Relaxed structures from a DFT study of interstitial H near the interface of Si3N4 on the polar faces of Al0.25Ga0.75N

They can include metastable forms and reference structures, such as a clean host or a free molecule. Learned potentials proposed many of the starting structures, and made any amorphous part.

A periodic cell (Al20Ga55H22N146Si50, charge -1), relaxed in r2SCAN:
293
Lattice="11.4786 0 0 -0.4415 11.4701 0 -0.3003 -0.2072 23.7841" pbc="T T T"
H 7.199 10.339 0.059
N 10.189 1.189 0.499
N 0.012 6.611 0.536
N 9.146 4.394 0.688
N 6.047 5.012 0.727
N 6.985 1.97 0.792
N 3.833 2.679 0.828
N 10.545 9.669 0.822
N 4.29 11.096 0.84
N 0.721 3.506 0.863
N 3.077 5.783 0.946
N 8.277 7.36 0.921
N 5.218 8.034 0.92
N 2.107 8.884 0.863
N 1.621 0.401 0.981
N 7.443 10.421 1.036
Ga 8.737 2.483 1.243
Ga 10.112 7.844 1.316
Al 9.23 10.957 1.306
Ga 6.515 0.278 1.448
Al 0.386 1.662 1.369
Ga 5.679 3.178 1.384
Ga 2.564 4.07 1.436
Ga 10.926 4.866 1.398
Ga 7.798 5.565 1.414
Al 4.739 6.261 1.429
Ga 1.768 7.038 1.35
Al 0.824 10.167 1.419
Ga 3.342 0.88 1.472
Ga 6.963 8.623 1.54
Ga 3.88 9.323 1.51
N 9.214 10.927 3.232
N 0.342 1.743 3.283
N 8.778 2.504 3.256
N 5.649 3.313 3.347
N 10.947 4.837 3.312
N 7.804 5.535 3.348
N 10.088 7.832 3.284
N 0.843 10.063 3.333
N 6.516 0.205 3.393
N 3.475 0.947 3.409
N 2.564 4.04 3.392
N 4.81 6.319 3.36
N 1.72 7.099 3.363
N 3.884 9.312 3.437
N 6.933 8.606 3.454
Ga 1.665 0.432 3.92
Ga 10.081 1.23 3.942
Ga 6.987 2.011 3.931
Ga 9.183 4.279 3.938
Al 3.027 5.816 3.9
Ga 10.529 9.637 3.923
Ga 3.892 2.748 3.985
Ga 0.791 3.509 3.955
Al 6.073 5.048 3.959
Ga -0.047 6.601 3.979
Ga 8.317 7.33 3.956
Al 5.204 8.067 4.007
Al 2.123 8.842 3.989
Ga 7.445 10.426 3.964
Ga 4.333 11.135 4.038
N 6.1 5.033 5.845
N 2.989 5.832 5.832
N 1.683 0.45 5.892
N 10.086 1.218 5.896
N 6.981 1.954 5.903
N 3.89 2.744 5.927
N 0.765 3.535 5.911
N 9.241 4.291 5.89
N -0.042 6.549 5.932
N 8.328 7.349 5.896
N 5.185 8.12 5.888
N 2.155 8.842 5.891
N 10.523 9.643 5.875
N 7.416 10.45 5.918
N 4.363 11.123 5.988
Al 6.543 0.207 6.526
Ga 0.376 1.729 6.55
Ga 8.754 2.494 6.51
Ga 5.663 3.253 6.528
Ga 2.559 4.041 6.508
Al 10.971 4.791 6.507
Ga 7.866 5.55 6.484
Ga 4.766 6.308 6.496
Al 1.711 7.084 6.472
Ga 10.102 7.865 6.518
Ga 6.976 8.636 6.488
Al 3.885 9.359 6.51
Ga 0.819 10.134 6.537
Ga 9.202 10.906 6.542
Ga 3.445 0.956 6.554
N 6.539 0.214 8.43
N 10.983 4.776 8.401
N 7.825 5.548 8.419
N 1.718 7.086 8.359
N 6.954 8.625 8.43
N 3.921 9.329 8.398
N 3.419 0.994 8.515
N 0.414 1.69 8.519
N 8.757 2.497 8.453
N 5.63 3.279 8.485
N 2.604 3.994 8.468
N 4.828 6.307 8.451
N 10.099 7.905 8.459
N 0.839 10.182 8.505
N 9.209 10.905 8.495
Ga 9.194 4.308 9.027
Al 6.109 5.029 9.037
Ga -0.052 6.59 8.998
Ga 8.312 7.352 9.009
Al 5.229 8.087 8.989
Ga 10.087 1.226 9.105
Ga 6.982 1.994 9.091
Al 3.896 2.748 9.089
Ga 0.833 3.506 9.118
Ga 3.02 5.806 9.054
Ga 2.149 8.85 9.083
Ga 7.424 10.405 9.087
Ga 4.313 11.136 9.057
Al 1.715 0.441 9.155
Ga 10.559 9.682 9.187
N 6.136 5.005 10.929
N -0.037 6.626 10.913
N 8.343 7.373 10.916
N 5.233 8.094 10.858
N 10.073 1.283 11.048
N 3.907 2.76 10.985
N 9.19 4.312 10.951
N 2.969 5.837 10.991
N 2.187 8.796 11.042
N 4.277 11.062 10.998
N 1.687 0.435 11.068
N 7.048 1.988 11.063
N 0.809 3.48 11.117
N 7.428 10.418 11.054
N 10.567 9.742 11.208
Ga 10.965 4.859 11.525
Ga 4.79 6.301 11.503
Al 3.947 9.271 11.537
Ga 6.465 0.182 11.616
Al 0.36 1.683 11.643
Al 8.802 2.575 11.577
Ga 5.671 3.236 11.605
Ga 7.861 5.622 11.604
Al 1.653 7.053 11.601
Ga 10.095 7.89 11.601
Ga 6.99 8.594 11.557
Ga 3.465 0.964 11.712
Ga 2.597 4.055 11.736
Ga 9.14 11.014 11.757
Ga 0.965 10.104 11.875
H 0.267 1.432 13.22
H 3.599 1.119 13.273
N 9.025 2.932 13.374
N 5.016 6.175 13.383
N 1.371 7.121 13.449
N 7.005 8.302 13.44
N 4.117 8.747 13.428
N 6.114 0.123 13.463
N 10.807 5.197 13.456
N 8.087 5.762 13.532
N 9.988 7.811 13.49
N 2.932 4.289 13.6
N 5.595 3.211 13.728
N 9.054 -0.008 13.818
H 4.244 9.684 13.843
N 1.66 9.777 13.798
H 6.559 3.517 13.913
H -0.001 4.522 13.862
Si 9.179 4.555 13.945
Si 8.396 7.433 14.038
Si 5.497 7.678 14.04
Si 4.529 4.72 14.11
Si -0.212 6.845 14.109
Si 2.463 8.252 14.145
H 0.468 2.56 14.267
H 9.341 10.938 14.352
Si 5.706 1.47 14.514
Si 6.982 11.252 14.512
Si 8.936 1.723 14.571
N 0.574 3.315 14.955
Si 2.157 3.909 15.08
N 7.352 1.468 15.166
Si 1.058 10.466 15.185
N 1.664 0.695 15.43
N 10.807 10.556 15.542
N 9.242 4.246 15.603
N 3.068 7.629 15.626
N 3.404 2.9 15.749
N 5.699 7.811 15.748
N 8.459 7.926 15.739
N 4.73 0.659 15.836
N 10.19 1.756 15.783
N 4.585 5.089 15.793
N -0.407 6.812 15.86
N 6.623 10.31 15.857
Si 10.679 3.395 16.025
Si 0.003 0.705 16.139
Si 3.076 1.32 16.165
H 9.079 5.02 16.236
N 1.832 5.22 16.182
Si 7.037 8.69 16.341
Si 3.257 6.084 16.356
H 6.538 2.579 16.721
Si 4.338 8.1 16.731
N 1.379 9.658 16.738
Si 4.466 3.731 16.84
Si 9.802 7.617 16.767
Si 5.268 10.989 16.807
Si 0.445 5.76 17.019
N 4.165 9.696 17.249
Si -0.238 10.075 17.165
N 5.827 2.835 17.412
N 11.085 4.202 17.454
H 6.832 6.07 17.638
N 2.433 1.629 17.718
N 3.923 6.768 17.815
N 10.277 8.923 17.839
N -0.001 0.237 17.873
N 9.417 6.438 17.938
N 6.968 8.878 18.038
Si 2.577 9.8 18.004
N 6.66 0.272 18.149
H 1.733 0.975 18.061
N 3.556 4.193 18.227
H 8.892 2.092 18.305
N 0.598 6.769 18.444
H 2.429 11.157 18.39
Si 7.925 6.039 18.627
Si 5.984 1.757 18.775
Si 2.809 2.801 18.833
Si 7.286 10.444 18.848
N 9.715 2.199 18.895
Si 10.055 3.899 18.881
Si 10.425 0.682 19.246
N 8.374 4.466 19.172
Si 4.026 5.666 19.215
Si 10.576 6.519 19.253
N 8.969 10.75 19.311
N 2.07 8.88 19.438
Si 10.056 9.323 19.537
Si 6.375 8.163 19.639
N 4.223 2.016 19.658
Si 1.623 7.244 19.814
N 10.955 4.934 19.918
N 4.248 10.751 19.923
N 1.551 3.008 19.981
N 5.429 4.756 19.977
N 2.483 5.767 20.107
N 7.44 6.857 20.073
N 6.603 2.489 20.213
N 9.85 7.77 20.188
N 4.814 7.865 20.179
Si 7.133 4.143 20.283
N 6.788 9.715 20.255
N 2.172 0.291 20.484
Si 1.142 4.631 20.494
Si 3.885 0.528 20.564
Si 5.033 3.2 20.633
N -0.122 9.892 20.602
Si 1.648 10.029 20.713
Si 4.449 9.381 20.89
N 10.992 0.981 20.985
Si 1.171 1.557 20.979
H -0.492 10.725 21.067
Si 8.633 7.342 21.326
N 0.658 7.296 21.4
H 0.123 8.167 21.368
Si 7.182 9.988 21.851
N 7.313 4.355 22.038
N 2.905 9.65 21.962
N 8.352 0.199 22.096
N 4.492 3.526 22.215
N 0.749 4.784 22.203
N 9.522 5.984 22.202
N 4.132 0.878 22.266
H 5.313 6.092 22.314
N 8.138 8.633 22.294
H 7.561 0.761 22.434
Si 9.776 1.226 22.375
N 10.068 3.007 22.403
N 5.445 9.955 22.375
N 1.647 2.232 22.489
Si -0.197 6.198 22.491
Si 8.928 4.386 22.696
Si 5.699 4.741 22.748
Si 3.415 2.305 22.897
Si 0.345 3.313 22.923
Si 3.997 10.752 22.879
H 1.943 8.721 23.624
H 10.202 9.436 23.58
H 7.927 7.391 23.694
H 4.953 7.934 23.686

A periodic cell (Al20Ga55H22N146Si50, charge -1), relaxed in r2SCAN:
293
Lattice="11.4786 0 0 -0.4415 11.4701 0 -0.3003 -0.2072 23.7841" pbc="T T T"
H 7.247 10.299 0.015
N 10.188 1.205 0.472
N 9.154 4.398 0.69
N -0.005 6.58 0.694
N 6.975 1.978 0.782
N 3.825 2.719 0.827
N 0.736 3.518 0.842
N 6.073 5.032 0.765
N 10.544 9.663 0.832
N 4.288 11.081 0.758
N 1.62 0.406 0.946
N 8.284 7.366 0.929
N 5.224 8.041 0.906
N 2.106 8.885 0.888
N 3.076 5.805 0.974
N 7.451 10.419 0.998
Ga 8.729 2.49 1.226
Al 0.393 1.676 1.341
Al 9.235 10.964 1.296
Ga 6.517 0.273 1.406
Ga 3.346 0.892 1.415
Ga 5.676 3.191 1.384
Ga 10.921 4.834 1.444
Ga 7.818 5.564 1.445
Al 4.745 6.267 1.447
Ga 1.769 7.044 1.426
Ga 10.111 7.848 1.378
Al 0.822 10.176 1.414
Ga 2.56 4.089 1.455
Ga 6.967 8.629 1.534
Ga 3.88 9.332 1.479
N 8.771 2.503 3.246
N 9.209 10.928 3.222
N 0.342 1.744 3.263
N 5.646 3.313 3.348
N 10.942 4.819 3.349
N 10.077 7.833 3.325
N 0.839 10.066 3.328
N 6.508 0.196 3.358
N 3.476 0.944 3.368
N 2.559 4.041 3.406
N 7.807 5.536 3.371
N 4.809 6.321 3.371
N 1.718 7.097 3.411
N 6.927 8.604 3.445
N 3.88 9.313 3.413
Ga 1.669 0.435 3.903
Ga 10.08 1.231 3.928
Ga 6.979 2.001 3.914
Al 3.028 5.813 3.925
Ga 10.526 9.644 3.931
Ga 3.888 2.74 3.976
Ga 0.791 3.498 3.97
Ga 9.176 4.268 3.956
Al 6.069 5.046 3.966
Ga -0.055 6.591 4.002
Ga 8.305 7.332 3.98
Al 5.196 8.071 4.005
Al 2.121 8.848 3.994
Ga 7.437 10.426 3.954
Ga 4.327 11.132 4.02
N 6.086 5.027 5.85
N 1.679 0.444 5.878
N 10.081 1.21 5.882
N 6.969 1.94 5.889
N 3.88 2.731 5.919
N 0.761 3.524 5.921
N 9.23 4.282 5.903
N 2.985 5.824 5.85
N 8.311 7.344 5.913
N 5.171 8.115 5.884
N 2.148 8.839 5.894
N 10.517 9.638 5.879
N 7.403 10.441 5.908
N -0.051 6.541 5.95
N 4.353 11.112 5.973
Al 6.529 0.196 6.519
Ga 0.37 1.716 6.546
Ga 8.742 2.478 6.5
Ga 5.653 3.242 6.521
Ga 2.556 4.031 6.516
Al 10.965 4.781 6.515
Ga 7.85 5.54 6.489
Ga 4.758 6.305 6.511
Al 1.706 7.079 6.482
Ga 10.091 7.859 6.524
Ga 6.954 8.631 6.495
Al 3.876 9.35 6.516
Ga 0.815 10.13 6.537
Ga 9.191 10.9 6.531
Ga 3.438 0.944 6.55
N 6.52 0.193 8.423
N 8.741 2.477 8.438
N 10.976 4.764 8.407
N 7.803 5.532 8.421
N 1.711 7.077 8.37
N 6.92 8.609 8.436
N 3.904 9.309 8.404
N 3.407 0.976 8.51
N 0.405 1.673 8.512
N 5.617 3.264 8.476
N 2.6 3.982 8.474
N 4.813 6.298 8.467
N 10.082 7.891 8.463
N 0.83 10.168 8.504
N 9.192 10.893 8.479
Ga 9.177 4.29 9.006
Al 6.086 5.012 9.045
Ga -0.058 6.582 9.003
Ga 8.286 7.339 8.998
Al 5.202 8.073 9.027
Ga 10.074 1.211 9.091
Ga 6.964 1.976 9.076
Al 3.888 2.728 9.087
Ga 0.829 3.488 9.115
Ga 3.008 5.794 9.076
Ga 2.136 8.839 9.104
Ga 7.41 10.385 9.078
Ga 4.294 11.111 9.06
Al 1.704 0.425 9.155
Ga 10.544 9.675 9.174
N 9.169 4.288 10.921
N 6.103 4.979 10.938
N -0.044 6.618 10.919
N 8.301 7.355 10.9
N 5.187 8.07 10.913
N 10.06 1.269 11.027
N 7.027 1.958 11.041
N 3.899 2.726 10.977
N 2.952 5.819 11.016
N 7.418 10.382 11.036
N 4.251 11.022 10.998
N 1.672 0.415 11.07
N 0.808 3.46 11.111
N 2.159 8.784 11.069
N 10.543 9.732 11.181
Al 8.778 2.551 11.544
Ga 10.948 4.832 11.481
Ga 6.453 0.145 11.573
Al 0.344 1.667 11.63
Ga 5.657 3.203 11.621
Ga 7.84 5.595 11.57
Ga 4.766 6.259 11.563
Al 1.647 7.042 11.643
Ga 10.056 7.882 11.554
Ga 6.957 8.571 11.573
Al 3.903 9.245 11.607
Ga 3.454 0.937 11.706
Ga 2.605 4.025 11.744
Ga 9.124 10.999 11.742
Ga 0.92 10.086 11.879
H 0.242 1.419 13.206
H 3.632 1.066 13.27
N 8.964 2.908 13.34
N 6.124 0.016 13.409
N 10.765 5.165 13.388
N 9.926 7.81 13.431
N 8.051 5.731 13.485
N 4.991 6.116 13.458
N 1.353 7.1 13.498
N 6.945 8.259 13.461
N 2.994 4.209 13.592
N 4.011 8.674 13.561
N 9.066 -0.031 13.747
N 5.609 3.135 13.719
H -0.026 4.518 13.809
N 1.52 9.756 13.826
H 6.583 3.405 13.911
Si 9.137 4.528 13.9
Si -0.281 6.821 14.016
Si 8.357 7.381 14.013
H 4.181 9.608 13.97
Si 5.447 7.625 14.083
H 0.438 2.579 14.198
Si 4.562 4.647 14.197
Si 2.336 8.277 14.301
H 9.364 10.953 14.322
Si 7.011 11.162 14.439
Si 5.691 1.36 14.456
Si 8.895 1.688 14.524
N 0.566 3.313 14.908
Si 2.19 3.828 15.037
N 7.329 1.366 15.124
Si 0.882 10.443 15.193
N 1.615 0.639 15.457
N 10.64 10.645 15.515
N 9.196 4.245 15.56
N 10.144 1.782 15.717
N 3.383 2.714 15.687
N 10.969 6.721 15.71
N 8.421 7.781 15.731
N 4.763 0.507 15.763
N 5.595 7.754 15.791
N 6.713 10.2 15.782
N 4.693 4.858 15.923
Si 10.636 3.398 15.959
N 2.732 7.95 16.006
Si -0.039 0.778 16.12
N 1.949 5.198 16.078
Si 3.099 1.145 16.155
H 9.038 5.034 16.173
Si 7.025 8.581 16.323
Si 5.446 10.966 16.744
Si 4.513 3.388 16.832
Si 0.46 5.681 16.757
Si 9.793 7.529 16.76
Si 4.255 8.063 16.799
N 1.104 9.694 16.796
H 6.454 2.188 16.945
Si 3.386 5.45 16.987
Si -0.495 10.182 17.152
N -0.362 4.184 17.36
N 4.478 9.675 17.377
N 5.693 2.433 17.582
Si 1.669 8.278 17.556
H 7.018 6.137 17.726
N -0.13 0.318 17.845
N 2.643 1.36 17.793
N 10.167 8.926 17.817
N 3.958 6.756 17.948
N 0.782 6.856 17.917
N 6.935 0.21 18.044
N 3.442 4.062 18.023
N 9.612 6.436 18.029
N 7.148 8.802 18.027
H 3.865 9.991 18.119
H 2.112 0.608 18.209
H 8.761 2.205 18.565
Si 8.123 6.073 18.711
Si 7.413 10.403 18.749
Si 2.687 2.761 18.787
Si 10.117 3.97 18.838
N 9.708 2.27 18.928
Si 5.934 1.344 19.009
N 8.421 4.474 19.234
Si 10.386 0.736 19.257
Si -0.456 6.672 19.284
N 1.984 8.729 19.309
N 9.001 10.73 19.387
Si 6.551 8.148 19.571
Si 10.107 9.322 19.552
Si 4.225 6.35 19.676
N 5.007 -0.041 19.786
N -0.396 5.019 19.799
N 3.881 2.32 19.929
N 1.361 3.066 19.855
N 5.421 4.96 20.005
N 7.563 6.911 20.138
N 4.922 7.971 20.097
N 6.436 2.539 20.228
N 9.989 7.804 20.231
N 6.67 9.786 20.18
Si 7.129 4.122 20.278
N 2.577 5.944 20.307
N 2.159 0.356 20.354
Si 1.447 7.314 20.373
Si 1.7 10.087 20.404
Si 1.168 4.732 20.484
N -0.033 9.959 20.484
Si 3.796 0.763 20.627
Si 4.917 3.42 20.596
Si 4.818 9.759 20.658
Si 1.148 1.642 20.904
N 11.003 0.997 20.991
H -0.383 10.791 20.97
Si 8.773 7.422 21.34
N 3.158 9.913 21.495
Si 7.291 10.126 21.776
N 8.373 0.326 22.004
N 7.348 4.377 22.037
H 0.271 8.452 22.006
N 0.83 7.602 22.098
N 0.745 4.894 22.212
N 8.249 8.796 22.202
H 7.565 0.874 22.32
N 4.08 0.968 22.314
N 4.513 3.67 22.259
N 9.572 6.062 22.276
N 5.548 10.176 22.265
Si 9.815 1.293 22.352
N 1.672 2.335 22.406
N 10.104 3.07 22.383
H 5.452 6.174 22.409
Si 8.957 4.438 22.695
Si -0.17 6.292 22.687
Si 5.761 4.781 22.788
Si 4.048 10.845 22.786
Si 3.426 2.437 22.885
Si 0.366 3.393 22.894
H 1.809 8.564 23.648
H 10.163 9.413 23.593
H 7.95 7.313 23.7
H 4.953 7.885 23.668

A periodic cell (Al20Ga55H22N146Si50, charge +1), relaxed in HSE06:
293
Lattice="11.4786 0 0 -0.4415 11.4701 0 -0.3003 -0.2072 23.7841" pbc="T T T"
H 7.299 10.296 0.05
N 10.196 1.177 0.482
N 0.039 6.598 0.516
N 9.168 4.387 0.687
N 6.063 4.989 0.743
N 6.994 1.954 0.786
N 3.846 2.667 0.803
N 0.749 3.492 0.837
N 10.559 9.659 0.835
N 4.285 11.078 0.815
N 3.097 5.778 0.941
N 8.296 7.349 0.921
N 5.236 8.022 0.939
N 2.12 8.879 0.864
N 1.631 0.393 0.965
N 7.465 10.402 1.036
Ga 8.74 2.477 1.259
Ga 10.135 7.833 1.33
Al 9.25 10.946 1.335
Ga 6.534 0.259 1.446
Al 0.401 1.653 1.37
Ga 5.69 3.157 1.404
Ga 2.584 4.066 1.442
Ga 10.954 4.85 1.397
Ga 7.817 5.553 1.433
Ga 1.787 7.028 1.367
Al 0.836 10.165 1.438
Ga 3.344 0.875 1.48
Al 4.751 6.248 1.456
Ga 3.89 9.307 1.527
Ga 6.982 8.608 1.565
N 9.226 10.925 3.247
N 0.354 1.742 3.281
N 8.787 2.502 3.257
N 10.962 4.832 3.306
N 10.101 7.826 3.291
N 0.857 10.064 3.343
N 6.523 0.196 3.385
N 3.485 0.946 3.407
N 5.658 3.306 3.354
N 2.576 4.038 3.391
N 7.817 5.532 3.357
N 4.82 6.314 3.373
N 1.732 7.097 3.366
N 3.895 9.311 3.443
N 6.946 8.601 3.467
Ga 1.677 0.433 3.937
Ga 6.996 2.003 3.942
Ga 9.198 4.277 3.949
Al 3.036 5.815 3.921
Ga 10.543 9.632 3.939
Ga 10.095 1.23 3.951
Ga 3.9 2.747 4
Ga 0.803 3.509 3.965
Al 6.083 5.044 3.976
Ga -0.034 6.595 3.991
Ga 8.329 7.327 3.978
Al 5.212 8.065 4.024
Al 2.133 8.84 4.006
Ga 7.452 10.423 3.981
Ga 4.341 11.133 4.051
N 2.995 5.838 5.847
N 1.69 0.457 5.904
N 10.095 1.225 5.901
N 6.986 1.956 5.909
N 3.893 2.748 5.937
N 0.773 3.54 5.92
N 9.249 4.297 5.898
N 6.104 5.038 5.86
N -0.034 6.555 5.941
N 8.334 7.355 5.913
N 5.19 8.124 5.901
N 2.16 8.848 5.905
N 10.533 9.646 5.888
N 7.421 10.453 5.929
N 4.366 11.128 5.997
Al 6.546 0.211 6.538
Ga 8.761 2.498 6.516
Ga 5.667 3.257 6.537
Ga 2.565 4.05 6.523
Al 10.98 4.8 6.521
Ga 7.872 5.555 6.496
Ga 4.77 6.316 6.515
Al 1.718 7.09 6.491
Ga 10.111 7.869 6.535
Ga 6.976 8.639 6.504
Al 3.891 9.361 6.527
Ga 9.21 10.913 6.547
Ga 3.45 0.962 6.57
Ga 0.383 1.736 6.562
Ga 0.828 10.142 6.555
N 6.536 0.222 8.442
N 10.988 4.797 8.418
N 7.826 5.561 8.431
N 1.722 7.102 8.38
N 6.947 8.632 8.448
N 3.919 9.336 8.418
N 3.422 1.007 8.534
N 0.417 1.705 8.534
N 8.757 2.509 8.459
N 5.631 3.29 8.495
N 2.607 4.014 8.483
N 4.825 6.323 8.475
N 10.103 7.915 8.477
N 0.846 10.198 8.53
N 9.213 10.92 8.498
Ga 9.196 4.32 9.026
Al 6.107 5.043 9.044
Ga -0.042 6.61 9.025
Ga 8.312 7.366 9.017
Al 5.224 8.101 9.022
Ga 10.087 1.242 9.107
Ga 6.981 2.005 9.09
Al 3.895 2.767 9.098
Ga 0.838 3.523 9.125
Ga 3.018 5.823 9.079
Ga 2.152 8.862 9.109
Ga 7.428 10.413 9.08
Ga 4.31 11.14 9.063
Al 1.718 0.461 9.174
Ga 10.559 9.697 9.19
N 6.128 5.022 10.937
N 8.34 7.398 10.928
N 5.214 8.113 10.912
N 3.9 2.783 11.002
N 9.189 4.333 10.952
N 2.962 5.86 11.025
N -0.022 6.658 10.952
N 7.435 10.425 11.044
N 4.267 11.063 11.01
N 1.697 0.47 11.112
N 10.069 1.309 11.053
N 7.036 1.994 11.066
N 0.811 3.512 11.123
N 2.177 8.82 11.08
N 10.56 9.768 11.213
Ga 10.962 4.883 11.519
Ga 4.782 6.302 11.523
Ga 6.473 0.176 11.585
Al 0.35 1.727 11.647
Al 8.787 2.597 11.568
Ga 5.671 3.254 11.61
Ga 7.857 5.641 11.582
Ga 10.094 7.915 11.607
Ga 6.986 8.615 11.564
Al 3.923 9.281 11.598
Ga 3.491 0.988 11.691
Al 1.667 7.086 11.672
Ga 9.134 11.039 11.742
Ga 2.592 4.079 11.755
Ga 0.942 10.128 11.866
H 0.225 1.536 13.227
H 3.843 1.183 13.295
N 6.102 0.018 13.422
N 8.952 2.974 13.373
N 10.788 5.224 13.45
N 5.01 6.16 13.415
N 8.067 5.8 13.505
N 1.387 7.167 13.549
N 9.981 7.839 13.506
N 6.979 8.327 13.464
N 2.923 4.326 13.632
N 4.046 8.715 13.561
N 5.562 3.192 13.717
N 9.016 0.027 13.813
N 1.575 9.84 13.827
H 6.529 3.453 13.934
H -0.025 4.558 13.863
Si 9.146 4.594 13.922
H 4.24 9.653 13.941
Si 8.385 7.444 14.022
Si 5.485 7.658 14.033
Si -0.223 6.861 14.109
Si 4.519 4.723 14.152
H 0.449 2.672 14.276
Si 2.376 8.351 14.32
Si 5.58 1.38 14.385
H 9.316 11.004 14.357
Si 8.844 1.749 14.541
Si 6.953 11.226 14.496
N 0.557 3.399 14.995
N 7.252 1.433 15.118
Si 2.167 3.941 15.104
Si 0.893 10.604 15.118
N 1.525 0.814 15.362
N 10.669 10.667 15.534
N 9.201 4.335 15.59
N 3.381 2.779 15.667
N 5.682 7.711 15.748
N 8.45 7.899 15.74
N 4.664 0.54 15.759
N 10.089 1.855 15.767
N 4.643 4.95 15.87
N -0.388 6.812 15.862
N 6.596 10.264 15.852
Si 10.617 3.477 16.003
N 2.79 8.025 16.024
Si -0.1 0.825 16.12
Si 3.026 1.214 16.09
H 9.054 5.129 16.196
N 1.928 5.239 16.286
Si 7.017 8.644 16.316
H 6.616 2.287 16.601
Si 4.596 3.449 16.689
Si 9.815 7.616 16.746
Si 4.363 7.945 16.744
N 1.265 10.017 16.76
Si 5.208 10.91 16.751
Si 0.47 5.762 17.004
Si 3.426 5.423 17.052
Si -0.379 10.221 17.157
N 5.961 2.677 17.303
N 4.203 9.607 17.339
N 11.062 4.22 17.451
Si 2.482 9.154 17.465
H 6.856 6.074 17.643
N 2.607 1.321 17.74
N 10.281 8.943 17.799
N -0.131 0.341 17.854
N 9.445 6.459 17.939
N 3.616 3.984 18.026
N 4.068 6.707 17.969
N 6.982 8.84 18.035
H 1.924 0.658 18.081
N 6.598 0.205 18.177
H 8.994 2.14 18.168
N 0.61 6.751 18.434
Si 7.965 6.046 18.612
Si 6.055 1.777 18.748
Si 2.845 2.661 18.733
Si 7.283 10.42 18.824
N 9.662 2.225 18.933
Si 10.076 3.909 18.895
H 4.783 10.848 19.127
N 8.419 4.514 19.215
N 2.111 8.81 19.226
Si 10.367 0.708 19.267
Si 10.596 6.5 19.254
N 8.942 10.722 19.328
Si 10.071 9.308 19.492
N 4.284 2.001 19.628
Si 6.469 8.15 19.609
Si 4.272 6.2 19.672
Si 1.604 7.23 19.783
N 1.615 2.99 19.902
N 11.023 4.927 19.914
N 4.188 10.706 19.918
N 5.435 4.861 20.022
N 2.576 5.82 20.111
N 7.477 6.855 20.076
N 6.598 2.584 20.156
N 4.88 7.785 20.224
N 9.88 7.77 20.178
N 6.663 9.726 20.235
Si 7.165 4.21 20.314
N 2.188 0.288 20.365
N -0.053 9.894 20.442
Si 1.224 4.618 20.476
Si 1.703 10.009 20.483
Si 3.858 0.57 20.565
Si 5.022 3.272 20.577
Si 1.177 1.551 20.919
Si 4.5 9.345 20.94
N 10.998 0.964 20.967
H -0.401 10.708 20.957
Si 8.681 7.341 21.327
H 0.143 8.162 21.336
N 0.683 7.299 21.367
N 2.937 9.66 21.806
Si 7.197 10.004 21.826
N 8.344 0.201 22.081
N 7.332 4.372 22.055
N 4.124 0.856 22.236
N 4.505 3.514 22.183
N 0.802 4.769 22.177
N 9.556 5.98 22.185
N 8.15 8.659 22.227
Si 9.789 1.219 22.399
N 1.667 2.216 22.427
N 10.091 3.002 22.391
H 5.317 6.062 22.367
N 5.43 9.938 22.352
H 7.573 0.751 22.48
Si -0.158 6.181 22.481
Si 8.955 4.382 22.709
Si 5.715 4.707 22.781
Si 3.423 2.305 22.88
Si 0.369 3.299 22.902
Si 3.977 10.74 22.873
H 1.92 8.701 23.629
H 10.224 9.442 23.597
H 7.936 7.342 23.699
H 4.972 7.901 23.707
